Relaxed surfaces of CeHf3O8 (P1)

Miller indices refer to the conventional cell with roughly a = 5.2 Å, b = 5.2 Å, c = 5.3 Å, alpha = 91.4°, beta = 90.4°, gamma = 91.7°. A slab's termination, or an adsorbate's site, needn't be the most stable one. Unless it was free, the lattice is the bulk crystal's, which may come from another functional.

A (10-1) slab (2 Ce, 6 Hf and 16 O atoms), relaxed in r2SCAN with the first 12 atoms held:
24
Lattice="5.1752 0 0 -0.2722 7.3706 0 0 0 21.609" pbc="T T F"
O 0.862 1.773 9.145
Hf -0.163 7.242 9.716
Ce -0.127 3.565 9.825
O 3.727 5.582 9.979
O 3.53 1.239 10.093
O 1.201 5.483 10.108
O 0.816 0.498 11.501
O 1.274 3.228 11.733
O 3.783 3.449 11.695
Hf 2.466 5.11 11.784
Hf 2.599 1.588 11.934
O 2.995 7.009 12.306
O 3.633 7.207 7.945
O 0.742 4.3 7.978
O 1.162 7.062 8.135
Hf 2.674 1.39 8.312
O 3.227 3.377 8.316
Hf 2.341 5.406 8.378
O 0.988 5.331 13.155
Hf -0.106 3.44 13.3
O 3.843 1.784 13.538
Ce 4.871 7.203 13.503
O 3.758 4.938 13.704
O 1.153 1.64 13.808

A (10-1) slab (2 Ce, 6 Hf and 16 O atoms), relaxed in r2SCAN with the first 12 atoms held:
24
Lattice="5.1752 0 0 -0.2722 7.3706 0 0 0 21.609" pbc="T T F"
O 0.742 4.3 6.728
O 3.633 7.207 6.695
O 1.162 7.062 6.885
Hf 2.674 1.39 7.062
O 3.227 3.377 7.066
Hf 2.341 5.406 7.128
O 0.862 1.773 7.895
Hf -0.163 7.242 8.466
Ce -0.127 3.565 8.575
O 3.727 5.582 8.729
O 3.53 1.239 8.843
O 1.201 5.483 8.858
O 0.83 0.387 10.344
O 1.251 3.307 10.48
O 3.741 3.42 10.481
Hf 2.511 5.153 10.657
Hf 2.541 1.62 10.881
O 3.071 7.083 11.024
Hf -0.08 3.456 12.036
O 1.055 5.331 12.064
Ce 4.873 7.192 12.27
O 3.896 1.798 12.413
O 3.787 5.021 12.406
O 1.227 1.731 12.54

A (10-1) slab with OH added as an adsorbate (2 Ce, 1 H, 6 Hf and 17 O atoms, net moment 1 μB), relaxed in r2SCAN with the first 12 atoms held:
26
Lattice="5.1752 0 0 -0.2722 7.3706 0 0 0 21.609" pbc="T T F"
O 0.742 4.3 6.728
O 3.633 7.207 6.695
O 1.162 7.062 6.885
Hf 2.674 1.39 7.062
O 3.227 3.377 7.066
Hf 2.341 5.406 7.128
O 0.862 1.773 7.895
Hf -0.163 7.242 8.466
Ce -0.127 3.565 8.575
O 3.727 5.582 8.729
O 3.53 1.239 8.843
O 1.201 5.483 8.858
O 0.976 0.324 10.31
O 1.357 3.194 10.405
Hf 2.429 5.166 10.47
O 3.854 3.71 10.729
Hf 2.651 1.551 10.878
O 3.169 6.894 11.174
O 1.19 5.196 12.064
Hf 0.175 3.304 12.167
O 4.087 1.72 12.305
Ce -0.116 7.166 12.39
O 1.464 1.727 12.562
O 4.292 4.633 13.544
H 0.943 4.627 14.237
O 0.213 3.985 14.306

A (10-1) slab with OH added as an adsorbate (2 Ce, 1 H, 6 Hf and 17 O atoms, net moment 1 μB), relaxed in r2SCAN with the first 12 atoms held:
26
Lattice="5.1752 0 0 -0.2722 7.3706 0 0 0 21.609" pbc="T T F"
O 0.742 4.3 6.728
O 3.633 7.207 6.695
O 1.162 7.062 6.885
Hf 2.674 1.39 7.062
O 3.227 3.377 7.066
Hf 2.341 5.406 7.128
O 0.862 1.773 7.895
Hf -0.163 7.242 8.466
Ce -0.127 3.565 8.575
O 3.727 5.582 8.729
O 3.53 1.239 8.843
O 1.201 5.483 8.858
O 0.96 0.318 10.327
O 1.336 3.201 10.389
Hf 2.435 5.17 10.462
O 3.833 3.664 10.686
Hf 2.636 1.544 10.888
O 3.154 6.903 11.171
Hf 0.141 3.312 12.126
O 1.232 5.159 12.097
O 4.058 1.727 12.333
Ce -0.133 7.161 12.443
O 1.431 1.781 12.566
O 4.384 4.812 13.349
H 2.471 4.803 13.459
O 3.163 4.549 14.105

A (10-1) slab (2 Ce, 6 Hf and 16 O atoms), relaxed in r2SCAN with the first 12 atoms held:
24
Lattice="5.1752 0 0 -0.2722 7.3706 0 0 0 21.609" pbc="T T F"
O 1.153 1.64 6.551
O 3.758 4.938 6.655
O 3.843 1.784 6.821
Ce 4.871 7.203 6.856
Hf -0.106 3.44 7.059
O 0.988 5.331 7.204
O 2.995 7.009 8.053
Hf 2.599 1.588 8.425
O 1.274 3.228 8.626
Hf 2.466 5.11 8.575
O 3.783 3.449 8.664
O 0.816 0.498 8.858
O 1.246 5.546 10.229
O 3.598 1.268 10.296
O 3.764 5.552 10.376
Ce -0.103 3.601 10.691
Hf -0.124 7.224 10.734
O 0.958 1.772 11.2
Hf 2.397 5.447 11.978
Hf 2.728 1.404 12.054
O 3.263 3.399 12.14
O 1.22 7.079 12.3
O 0.786 4.354 12.441
O 3.69 7.185 12.426

A (10-1) slab (3 Ce, 9 Hf and 24 O atoms), relaxed in r2SCAN with the first 18 atoms held:
36
Lattice="5.1752 0 0 -0.2722 7.3706 0 0 0 25.3201" pbc="T T F"
O 0.763 4.351 6.69
O 3.682 7.184 6.702
O 1.211 7.079 6.801
O 3.245 3.396 6.988
Hf 2.715 1.405 7.065
Hf 2.379 5.438 7.138
O 0.944 1.768 7.919
Hf -0.129 7.219 8.371
Ce -0.117 3.602 8.456
O 3.581 1.262 8.829
O 3.741 5.55 8.758
O 1.24 5.551 8.873
O 0.816 0.498 10.251
O 3.783 3.449 10.445
O 1.274 3.228 10.483
Hf 2.466 5.11 10.534
Hf 2.599 1.588 10.684
O 2.995 7.009 11.056
O 0.728 5.337 11.608
Hf -0.046 3.437 12.15
Ce -0.246 7.162 12.219
O 3.878 1.773 12.394
O 3.385 4.818 12.535
O 1.353 1.696 12.581
O 0.692 3.951 13.986
O 1.123 6.849 14.121
O 3.64 7.011 14.099
Hf 2.643 1.329 14.354
Hf 2.435 5.161 14.437
O 3.217 3.249 14.684
O 1.181 1.504 15.733
Hf -0.218 7.004 15.686
Ce 5.018 3.408 15.939
O 3.735 5.362 16.013
O 3.913 1.174 16.085
O 1.061 5.258 16.195

A (10-1) slab (3 Ce, 9 Hf and 24 O atoms), relaxed in r2SCAN with the first 18 atoms held:
36
Lattice="5.1752 0 0 -0.2722 7.3706 0 0 0 25.3201" pbc="T T F"
O 1.054 5.261 6.594
O 3.902 1.181 6.709
O 3.728 5.368 6.776
Ce 5.012 3.41 6.851
O 1.169 1.519 7.075
Hf -0.23 7.013 7.095
O 3.208 3.257 8.1
Hf 2.43 5.163 8.355
Hf 2.631 1.345 8.464
O 1.109 6.852 8.664
O 3.619 7.012 8.681
O 0.694 3.956 8.809
O 1.331 1.686 10.251
O 3.388 4.812 10.266
O 3.857 1.785 10.379
Ce 4.906 7.139 10.534
Hf -0.033 3.445 10.643
O 0.72 5.346 11.214
O 2.982 7.016 11.734
Hf 2.562 1.598 12.051
Hf 2.514 5.078 12.211
O 1.284 3.244 12.32
O 3.801 3.408 12.38
O 0.794 0.495 12.569
O 3.538 1.237 13.944
O 1.261 5.538 13.903
O 3.755 5.54 14.005
Ce -0.106 3.605 14.364
Hf -0.135 7.201 14.431
O 0.906 1.761 14.909
Hf 2.383 5.436 15.634
Hf 2.708 1.395 15.706
O 3.228 3.393 15.786
O 1.212 7.069 15.986
O 0.753 4.372 16.114
O 3.676 7.166 16.08

A (10-1) slab with CO added as an adsorbate (1 C, 6 Ce, 18 Hf and 49 O atoms), relaxed in r2SCAN with the first 36 atoms held:
74
Lattice="4.9031 7.3706 0 -5.4474 7.3706 0 0 0 25.3201" pbc="T T F"
O 0.763 4.351 6.69
O -1.494 7.184 6.702
O 3.682 7.184 6.702
O 0.491 11.722 6.69
O -3.964 7.079 6.801
O 1.211 7.079 6.801
O -1.93 3.396 6.988
O -2.202 10.767 6.988
Hf -2.796 5.438 7.138
Hf 2.379 5.438 7.138
Hf -2.733 8.776 7.065
Hf 2.442 8.776 7.065
O 0.944 1.768 7.919
O 0.672 9.138 7.919
Hf -5.304 7.219 8.371
Hf -0.129 7.219 8.371
Ce -0.117 3.602 8.456
Ce -0.389 10.972 8.456
O -1.434 5.55 8.758
O -1.866 8.633 8.829
O 3.309 8.633 8.829
O -1.706 12.921 8.758
O -3.935 5.551 8.873
O 1.24 5.551 8.873
O -4.631 7.869 10.251
O 0.544 7.869 10.251
O -1.392 3.449 10.445
O -1.664 10.82 10.445
O 1.274 3.228 10.483
Hf -2.709 5.11 10.534
Hf 2.466 5.11 10.534
O 1.002 10.598 10.483
Hf -2.849 8.959 10.684
Hf 2.327 8.959 10.684
O -2.18 7.009 11.056
O 2.995 7.009 11.056
O 0.813 5.333 11.68
O 0.486 12.688 11.673
Hf -0.23 10.805 12.147
Hf -0.064 3.464 12.163
Ce -0.291 7.128 12.221
Ce -0.54 14.55 12.291
O 3.543 9.208 12.393
O 1.04 9.025 12.488
O -1.619 9.196 12.516
O -1.967 12.217 12.509
O -1.775 4.774 12.597
O -4.166 9.119 12.68
O 0.594 4.237 13.981
O 0.758 11.006 14.034
Hf 2.447 5.236 14.134
O -3.952 6.734 14.119
O 1.134 6.933 14.099
O -1.51 6.976 14.178
Hf 2.233 8.92 14.17
Hf -2.89 8.653 14.327
O 3.63 7.391 14.365
Hf -2.521 5.039 14.599
O -2.806 10.604 14.908
O -1.665 3.11 14.997
O -1.28 12.48 15.135
Hf -0.139 7.155 15.693
O -4.478 8.664 15.812
Hf -0.292 14.104 15.776
O 1.083 8.848 15.88
Ce 0.357 3.466 16.005
O -1.5 8.618 16.013
Ce -0.455 10.673 16.041
O -1.003 5.374 16.126
O 1.014 12.611 16.265
O 1.709 5.701 16.427
C 2.821 5.537 17.164
O 3.613 6.545 17.294
O -2.39 11.764 17.619

A (10-1) slab with CO added as an adsorbate (1 C, 6 Ce, 18 Hf and 49 O atoms), relaxed in r2SCAN with the first 36 atoms held:
74
Lattice="4.9031 7.3706 0 -5.4474 7.3706 0 0 0 25.3201" pbc="T T F"
O 1.054 5.261 6.594
O 0.782 12.631 6.594
O -1.546 8.552 6.709
O 3.63 8.552 6.709
O -1.447 5.368 6.776
O -1.719 12.738 6.776
Ce -0.163 3.41 6.851
Ce -0.435 10.781 6.851
Hf -0.23 7.013 7.095
O -4.278 8.89 7.075
O 0.897 8.89 7.075
Hf -0.502 14.384 7.095
O -1.968 3.257 8.1
O -2.24 10.628 8.1
Hf -2.745 5.163 8.355
Hf 2.43 5.163 8.355
Hf -2.816 8.715 8.464
Hf 2.359 8.715 8.464
O -4.066 6.852 8.664
O 1.109 6.852 8.664
O -1.556 7.012 8.681
O 3.619 7.012 8.681
O 0.694 3.956 8.809
O 0.422 11.327 8.809
O -1.788 4.812 10.266
O -4.116 9.057 10.251
O 1.059 9.057 10.251
O -2.06 12.183 10.266
O -1.318 1.785 10.379
O -1.59 9.156 10.379
Ce -0.269 7.139 10.534
Ce -0.541 14.509 10.534
Hf -0.033 3.445 10.643
Hf -0.305 10.815 10.643
O 0.72 5.346 11.214
O 0.448 12.717 11.214
O 2.933 7.035 11.741
O -2.201 7.018 11.797
Hf -2.881 8.959 12.019
Hf 2.293 8.975 12.022
Hf -2.659 5.088 12.182
Hf 2.492 5.115 12.198
O 1.28 3.234 12.334
O -1.375 3.429 12.383
O 0.993 10.611 12.352
O -1.677 10.774 12.388
O -4.617 7.871 12.624
O 0.558 7.899 12.699
O 3.205 8.715 13.946
O -1.682 13.003 13.92
O -3.881 5.4 14.037
O -1.355 5.555 14.034
O -1.921 8.609 14.016
O 1.288 5.45 14.077
Ce -0.014 3.546 14.242
Ce -0.398 10.933 14.214
Hf -5.247 7.182 14.405
Hf -0.013 7.162 14.476
O 0.887 1.706 14.992
O 0.548 9.182 15.159
Hf -2.614 5.418 15.675
Hf 2.463 8.864 15.731
O -2.653 10.746 15.674
Hf 2.762 5.588 15.779
Hf -2.754 8.631 15.755
O -1.839 3.474 15.887
O -3.897 6.989 15.978
O 1.357 7.046 16.037
O 3.803 7.388 16.067
O -1.43 7.061 16.154
O 1.617 3.915 16.423
C -0.586 12.235 16.595
O 0.64 11.822 16.73
O -1.381 12.413 17.548

A (10-1) slab with CO added as an adsorbate (1 C, 6 Ce, 18 Hf and 49 O atoms), relaxed in r2SCAN with the first 36 atoms held:
74
Lattice="4.9031 7.3706 0 -5.4474 7.3706 0 0 0 25.3201" pbc="T T F"
O 1.054 5.261 6.594
O 0.782 12.631 6.594
O -1.546 8.552 6.709
O 3.63 8.552 6.709
O -1.447 5.368 6.776
O -1.719 12.738 6.776
Ce -0.163 3.41 6.851
Ce -0.435 10.781 6.851
Hf -0.23 7.013 7.095
O -4.278 8.89 7.075
O 0.897 8.89 7.075
Hf -0.502 14.384 7.095
O -1.968 3.257 8.1
O -2.24 10.628 8.1
Hf -2.745 5.163 8.355
Hf 2.43 5.163 8.355
Hf -2.816 8.715 8.464
Hf 2.359 8.715 8.464
O -4.066 6.852 8.664
O 1.109 6.852 8.664
O -1.556 7.012 8.681
O 3.619 7.012 8.681
O 0.694 3.956 8.809
O 0.422 11.327 8.809
O -1.788 4.812 10.266
O -4.116 9.057 10.251
O 1.059 9.057 10.251
O -2.06 12.183 10.266
O -1.318 1.785 10.379
O -1.59 9.156 10.379
Ce -0.269 7.139 10.534
Ce -0.541 14.509 10.534
Hf -0.033 3.445 10.643
Hf -0.305 10.815 10.643
O 0.72 5.346 11.214
O 0.448 12.717 11.214
O -2.197 7.026 11.823
O 2.967 7.03 11.804
Hf -2.899 8.976 12.018
Hf 2.315 8.976 12.036
Hf -2.659 5.087 12.181
Hf 2.494 5.081 12.182
O 1.018 10.622 12.347
O 1.275 3.232 12.365
O -1.383 3.403 12.384
O -1.658 10.771 12.368
O -4.678 7.937 12.706
O 0.55 7.946 12.694
O 1.224 5.503 13.89
O -1.391 5.509 14.042
O -3.895 5.556 13.97
O -1.945 8.687 13.965
O 3.247 8.666 14.04
O -1.713 12.872 13.992
Ce -0.359 10.96 14.227
Ce -0.126 3.442 14.348
Hf -0.187 7.196 14.377
Hf -0.501 14.512 14.433
O 0.403 9.155 15.207
O 0.944 1.428 15.343
Hf -2.691 5.399 15.648
Hf 2.308 5.394 15.599
O -2.173 3.412 15.796
Hf 2.292 8.718 15.801
Hf -2.628 8.935 15.754
O -2.108 10.847 15.834
O 1.071 6.995 15.967
O 0.759 4.212 16.104
O 3.519 7.096 16.077
O -1.737 7.163 16.136
O -4.387 6.383 16.312
O 0.332 12.281 16.399
C 2.89 9.069 18.154
O 3.322 9.23 19.183

A (10-1) slab with CO added as an adsorbate (1 C, 6 Ce, 18 Hf and 49 O atoms), relaxed in r2SCAN with the first 36 atoms held:
74
Lattice="4.9031 7.3706 0 -5.4474 7.3706 0 0 0 25.3201" pbc="T T F"
O 1.054 5.261 6.594
O 0.782 12.631 6.594
O -1.546 8.552 6.709
O 3.63 8.552 6.709
O -1.447 5.368 6.776
O -1.719 12.738 6.776
Ce -0.163 3.41 6.851
Ce -0.435 10.781 6.851
Hf -0.23 7.013 7.095
O -4.278 8.89 7.075
O 0.897 8.89 7.075
Hf -0.502 14.384 7.095
O -1.968 3.257 8.1
O -2.24 10.628 8.1
Hf -2.745 5.163 8.355
Hf 2.43 5.163 8.355
Hf -2.816 8.715 8.464
Hf 2.359 8.715 8.464
O -4.066 6.852 8.664
O 1.109 6.852 8.664
O -1.556 7.012 8.681
O 3.619 7.012 8.681
O 0.694 3.956 8.809
O 0.422 11.327 8.809
O -1.788 4.812 10.266
O -4.116 9.057 10.251
O 1.059 9.057 10.251
O -2.06 12.183 10.266
O -1.318 1.785 10.379
O -1.59 9.156 10.379
Ce -0.269 7.139 10.534
Ce -0.541 14.509 10.534
Hf -0.033 3.445 10.643
Hf -0.305 10.815 10.643
O 0.72 5.346 11.214
O 0.448 12.717 11.214
O -2.221 7.032 11.775
O 2.94 7.009 11.786
Hf 2.316 8.949 12.043
Hf -2.89 8.977 12.028
Hf -2.681 5.117 12.2
Hf 2.503 5.064 12.189
O 1.265 3.24 12.331
O -1.407 3.411 12.341
O 1.016 10.613 12.311
O -1.643 10.775 12.385
O -4.645 7.93 12.646
O 0.576 7.953 12.75
O -3.949 5.521 14.048
O -1.372 5.608 13.976
O 3.278 8.63 14.025
O -1.958 8.694 13.976
O -1.626 12.92 13.975
O 1.26 5.335 14.081
Ce -0.239 3.464 14.213
Ce -0.22 10.825 14.191
Hf -5.237 7.235 14.456
Hf -0.075 7.166 14.485
O 0.909 1.824 15.091
O 2.233 10.821 15.097
O 0.378 9.071 15.34
Hf 2.642 5.484 15.582
Hf -2.582 5.544 15.681
Hf -2.686 8.828 15.761
Hf 2.357 8.789 15.816
O 1.302 6.95 16.005
O -3.883 7.052 16.028
O -2.271 10.885 15.963
O 3.752 7.103 16.079
O -1.434 7.209 16.094
O -0.626 4.303 16.55
C -1.594 3.756 17.221
O -1.645 2.477 17.395
O -2.556 4.526 17.581

A (10-1) slab (6 Ce, 18 Hf and 48 O atoms), relaxed in r2SCAN with the first 36 atoms held:
72
Lattice="4.9031 7.3706 0 -5.4474 7.3706 0 0 0 25.3201" pbc="T T F"
O 1.054 5.261 6.594
O 0.782 12.631 6.594
O -1.546 8.552 6.709
O 3.63 8.552 6.709
O -1.447 5.368 6.776
O -1.719 12.738 6.776
Ce -0.163 3.41 6.851
Ce -0.435 10.781 6.851
Hf -0.23 7.013 7.095
O -4.278 8.89 7.075
O 0.897 8.89 7.075
Hf -0.502 14.384 7.095
O -1.968 3.257 8.1
O -2.24 10.628 8.1
Hf -2.745 5.163 8.355
Hf 2.43 5.163 8.355
Hf -2.816 8.715 8.464
Hf 2.359 8.715 8.464
O -4.066 6.852 8.664
O 1.109 6.852 8.664
O -1.556 7.012 8.681
O 3.619 7.012 8.681
O 0.694 3.956 8.809
O 0.422 11.327 8.809
O -1.788 4.812 10.266
O -4.116 9.057 10.251
O 1.059 9.057 10.251
O -2.06 12.183 10.266
O -1.318 1.785 10.379
O -1.59 9.156 10.379
Ce -0.269 7.139 10.534
Ce -0.541 14.509 10.534
Hf -0.033 3.445 10.643
Hf -0.305 10.815 10.643
O 0.72 5.346 11.214
O 0.448 12.717 11.214
O -2.22 7.037 11.798
O 2.971 7.019 11.811
Hf -2.876 8.98 12.025
Hf 2.274 8.96 12.018
Hf -2.669 5.099 12.172
Hf 2.5 5.091 12.185
O 1.276 3.253 12.329
O -1.402 3.392 12.355
O 0.997 10.601 12.354
O -1.676 10.789 12.394
O 0.556 7.838 12.684
O -4.644 7.972 12.665
O -3.896 5.549 13.9
O -1.39 5.51 14.011
O -1.942 8.645 14.049
O 3.256 8.688 13.995
O -1.649 12.982 14.047
Ce -0.137 3.487 14.185
O 1.259 5.392 14.153
Ce -0.34 10.96 14.296
Hf -5.263 7.247 14.416
Hf -0.103 7.156 14.475
O 0.614 9.1 15.046
O 0.883 1.806 15.131
Hf -2.782 5.38 15.624
Hf 2.593 5.627 15.721
Hf -2.741 8.652 15.809
Hf 2.44 8.852 15.762
O -1.811 3.422 15.891
O -2.341 10.773 15.881
O -3.945 7.022 15.995
O 1.243 7.027 16.082
O -1.479 7.074 16.145
O 3.732 7.271 16.14
O 0.509 11.699 16.112
O 2.298 4.026 16.966

A (10-1) slab (4 Ce, 12 Hf and 32 O atoms), relaxed in r2SCAN with the first 24 atoms held:
48
Lattice="4.9016 7.37 0 -5.4491 7.37 0 0 0 21.6093" pbc="T T F"
O 0.863 1.773 7.826
O 0.589 9.143 7.826
Hf -5.339 7.241 8.397
Hf -0.164 7.241 8.397
Ce -0.128 3.565 8.505
Ce -0.402 10.935 8.505
O -1.449 5.582 8.66
O -1.723 12.952 8.66
O -3.975 5.483 8.788
O 1.201 5.483 8.788
O -1.918 8.61 8.773
O 3.257 8.61 8.773
O -4.632 7.868 10.181
O 0.544 7.868 10.181
O 1.274 3.228 10.413
O -1.392 3.45 10.376
O 1.001 10.598 10.413
O -1.665 10.82 10.376
Hf -2.709 5.11 10.463
Hf 2.466 5.11 10.463
Hf -2.849 8.958 10.614
Hf 2.326 8.958 10.614
O -2.18 7.01 10.985
O 2.995 7.01 10.985
O -1.539 7.207 6.625
O 3.636 7.208 6.625
O 0.743 4.302 6.656
O 0.468 11.672 6.656
O -4.01 7.063 6.816
O 1.165 7.063 6.816
O -1.944 3.378 6.998
Hf -2.773 8.76 6.992
Hf 2.402 8.76 6.992
O -2.218 10.748 6.998
Hf -2.835 5.403 7.058
Hf 2.34 5.403 7.058
O 0.992 5.33 11.839
O 0.719 12.701 11.839
Hf -0.103 3.44 11.978
Hf -0.377 10.81 11.979
Ce -0.303 7.201 12.183
O -1.598 9.154 12.217
O 3.577 9.154 12.217
Ce -0.576 14.571 12.183
O -1.414 4.941 12.378
O -1.688 12.311 12.379
O -4.285 9.005 12.483
O 0.89 9.005 12.482

A (10-1) slab (4 Ce, 12 Hf and 32 O atoms), relaxed in r2SCAN with the first 14 atoms held:
48
Lattice="4.9016 7.37 0 -5.4491 7.37 0 0 0 21.6093" pbc="T T F"
O -1.539 7.207 6.626
O 3.636 7.208 6.626
O 0.743 4.302 6.657
O 0.468 11.672 6.657
O -4.01 7.063 6.817
O 1.165 7.063 6.817
O -1.944 3.378 6.999
Hf -2.773 8.76 6.993
Hf 2.402 8.76 6.993
O -2.218 10.748 6.999
Hf -2.835 5.403 7.059
Hf 2.34 5.403 7.059
O 0.863 1.773 7.827
O 0.589 9.143 7.827
Hf -0.208 7.205 8.306
Hf -0.482 14.575 8.306
Ce -0.15 3.594 8.375
Ce -0.424 10.963 8.375
O -1.454 5.538 8.686
O -1.728 12.909 8.685
O -1.964 8.603 8.774
O 3.211 8.603 8.774
O -3.945 5.523 8.851
O 1.23 5.523 8.851
O -4.709 7.749 10.216
O 0.467 7.749 10.216
O 1.215 3.288 10.349
O -1.457 3.386 10.343
O 0.941 10.658 10.349
O -1.731 10.756 10.343
Hf -2.702 5.104 10.613
Hf 2.474 5.104 10.613
Hf -2.961 8.973 10.775
Hf 2.215 8.973 10.775
O -2.189 7.059 10.945
O 2.986 7.059 10.945
Hf -0.123 3.421 11.903
Hf -0.397 10.791 11.903
O 1.005 5.283 11.991
O 0.732 12.653 11.991
Ce -0.351 7.177 12.141
Ce -0.624 14.547 12.141
O -1.432 4.981 12.301
O -1.607 9.149 12.304
O 3.568 9.149 12.304
O -1.706 12.352 12.301
O -4.274 9.077 12.42
O 0.901 9.077 12.42

A (10-1) slab with H2O added as an adsorbate (4 Ce, 2 H, 12 Hf and 33 O atoms), relaxed in r2SCAN with the first 14 atoms held:
51
Lattice="4.9016 7.37 0 -5.4491 7.37 0 0 0 21.6093" pbc="T T F"
O -4.285 9.005 6.626
O 0.89 9.005 6.626
O -1.414 4.941 6.73
O -1.688 12.311 6.729
Ce -0.303 7.201 6.926
O -1.598 9.154 6.892
O 3.577 9.154 6.891
Ce -0.576 14.571 6.925
Hf -0.103 3.44 7.13
Hf -0.377 10.81 7.13
O 0.992 5.33 7.269
O 0.719 12.701 7.269
O -2.18 7.01 8.123
O 2.995 7.01 8.123
Hf -2.942 8.939 8.366
Hf 2.257 8.941 8.406
Hf -2.625 5.079 8.488
Hf 2.549 5.079 8.486
O 1.279 3.259 8.697
O 1 10.629 8.705
O -1.362 3.41 8.764
O -1.631 10.777 8.774
O -4.674 7.725 8.877
O 0.504 7.741 8.871
O 1.279 5.523 10.24
O -3.917 5.479 10.273
O -1.394 5.555 10.349
O -1.884 8.598 10.279
O 3.294 8.603 10.311
O -1.661 12.882 10.39
Ce -0.101 3.596 10.744
Ce -0.361 10.961 10.735
Hf -0.134 7.186 10.77
Hf -0.456 14.583 10.796
O 0.68 9.117 11.142
O 0.96 1.744 11.162
O -1.902 3.435 12.048
Hf -2.764 5.446 11.962
Hf 2.383 5.434 11.975
Hf -2.734 8.755 12.028
Hf 2.403 8.766 12.146
O -2.147 10.736 12.156
O -3.971 7.062 12.32
O 1.197 7.055 12.329
O -1.491 7.165 12.436
O 0.819 4.322 12.497
O 3.665 7.166 12.457
O 0.588 11.658 12.605
H 0.98 10.569 13.445
O 1.384 9.678 13.895
H 0.663 9.174 14.284

A (10-1) slab with H2O added as an adsorbate (4 Ce, 2 H, 12 Hf and 33 O atoms), relaxed in r2SCAN with the first 14 atoms held:
51
Lattice="4.9016 7.37 0 -5.4491 7.37 0 0 0 21.6093" pbc="T T F"
O -1.539 7.207 6.626
O 3.636 7.208 6.626
O 0.743 4.302 6.657
O 0.468 11.672 6.657
O -4.01 7.063 6.817
O 1.165 7.063 6.817
O -1.944 3.378 6.999
Hf -2.773 8.76 6.993
Hf 2.402 8.76 6.993
O -2.218 10.748 6.999
Hf -2.835 5.403 7.059
Hf 2.34 5.403 7.059
O 0.863 1.773 7.827
O 0.589 9.143 7.827
Hf -0.205 7.213 8.321
Hf -0.481 14.576 8.313
Ce -0.152 3.583 8.393
Ce -0.424 10.956 8.369
O -1.446 5.523 8.649
O -1.74 12.921 8.698
O -3.948 5.531 8.846
O -1.96 8.603 8.766
O 3.227 8.632 8.782
O 1.227 5.474 8.867
O -4.693 7.758 10.19
O 0.526 7.802 10.192
O 0.963 10.631 10.292
O -1.731 10.752 10.293
O -1.465 3.471 10.374
O 1.212 3.245 10.585
Hf -2.724 5.124 10.557
Hf 2.476 5.089 10.602
Hf -2.983 8.89 10.733
O -2.082 7.035 10.813
Hf 2.291 8.996 10.794
O 3.005 7.046 10.973
O 0.938 5.449 11.898
Hf -0.382 10.762 11.851
O 0.675 12.612 11.91
Hf -0.22 3.639 12.048
Ce -0.346 7.248 12.121
Ce -0.615 14.465 12.198
O -1.152 1.826 12.301
O -1.591 9.147 12.257
O -1.523 5.079 12.379
O 0.966 9.144 12.415
O -1.812 12.2 12.376
O -3.97 8.403 12.58
H 1.528 2.302 13.394
H 2.08 3.823 13.464
O 1.289 3.275 13.648

A (10-1) slab with H2O added as an adsorbate (4 Ce, 2 H, 12 Hf and 33 O atoms), relaxed in r2SCAN with the first 14 atoms held:
51
Lattice="4.9016 7.37 0 -5.4491 7.37 0 0 0 21.6093" pbc="T T F"
O -1.539 7.207 6.626
O 3.636 7.208 6.626
O 0.743 4.302 6.657
O 0.468 11.672 6.657
O -4.01 7.063 6.817
O 1.165 7.063 6.817
O -1.944 3.378 6.999
Hf -2.773 8.76 6.993
Hf 2.402 8.76 6.993
O -2.218 10.748 6.999
Hf -2.835 5.403 7.059
Hf 2.34 5.403 7.059
O 0.863 1.773 7.827
O 0.589 9.143 7.827
Hf -0.203 7.198 8.306
Hf -0.481 14.575 8.315
Ce -0.149 3.598 8.376
Ce -0.419 10.963 8.374
O -1.46 5.538 8.681
O -1.736 12.913 8.694
O -1.962 8.604 8.775
O 3.195 8.587 8.785
O -3.954 5.525 8.854
O 1.228 5.523 8.851
O 0.477 7.741 10.214
O -4.704 7.808 10.195
O -1.456 3.392 10.336
O -1.712 10.76 10.321
O 1.222 3.31 10.353
O 0.951 10.63 10.356
Hf -2.737 5.093 10.615
Hf 2.486 5.096 10.621
Hf -2.964 8.98 10.726
Hf 2.216 8.953 10.777
O -2.228 7.046 10.929
O 3.028 7.034 11.012
Hf -0.137 3.452 11.9
Hf -0.411 10.75 11.913
O 0.628 12.655 11.932
O 0.97 5.317 11.972
Ce -0.388 7.168 12.132
Ce -0.58 14.651 12.2
O -1.338 1.81 12.308
O -1.478 4.978 12.312
O -1.623 9.108 12.269
O -4.274 9.12 12.424
O 0.891 9.051 12.435
O -1.842 12.147 12.399
H 3.422 5.661 13.619
O 3.631 6.458 14.248
H 2.816 6.914 14.475

A (10-1) slab with H2O added as an adsorbate (4 Ce, 2 H, 12 Hf and 33 O atoms), relaxed in r2SCAN with the first 14 atoms held:
51
Lattice="4.9016 7.37 0 -5.4491 7.37 0 0 0 21.6093" pbc="T T F"
O -4.285 9.005 6.626
O 0.89 9.005 6.626
O -1.414 4.941 6.73
O -1.688 12.311 6.729
Ce -0.303 7.201 6.926
O -1.598 9.154 6.892
O 3.577 9.154 6.891
Ce -0.576 14.571 6.925
Hf -0.103 3.44 7.13
Hf -0.377 10.81 7.13
O 0.992 5.33 7.269
O 0.719 12.701 7.269
O -2.18 7.01 8.123
O 2.995 7.01 8.123
Hf -2.892 8.94 8.437
Hf 2.225 8.937 8.364
Hf -2.632 5.078 8.488
Hf 2.545 5.084 8.495
O 1.267 3.253 8.717
O 1 10.625 8.691
O -1.362 3.401 8.771
O -1.643 10.79 8.759
O 0.507 7.705 8.872
O -4.658 7.776 8.893
O -3.902 5.511 10.222
O 1.25 5.438 10.313
O -1.867 8.629 10.328
O 3.298 8.608 10.275
O -1.665 12.952 10.334
O -1.38 5.501 10.369
Ce -0.102 3.572 10.688
Ce -0.407 10.949 10.746
Hf -5.305 7.196 10.759
Hf -0.216 7.241 10.803
O 0.708 9.128 11.132
O 0.891 1.785 11.259
Hf -2.796 5.424 11.952
Hf 2.45 5.481 11.966
Hf 2.445 8.763 12.027
O -2.257 10.855 11.992
O -1.85 3.378 12.124
O -3.991 7.032 12.3
O 1.199 7.082 12.297
Hf -2.817 8.761 12.275
O -1.526 7.131 12.444
O 3.677 7.156 12.427
O 0.544 11.666 12.482
O 0.833 4.403 12.775
H 1.066 3.659 13.36
O -3.34 9.413 14.093
H -3.714 8.878 14.794
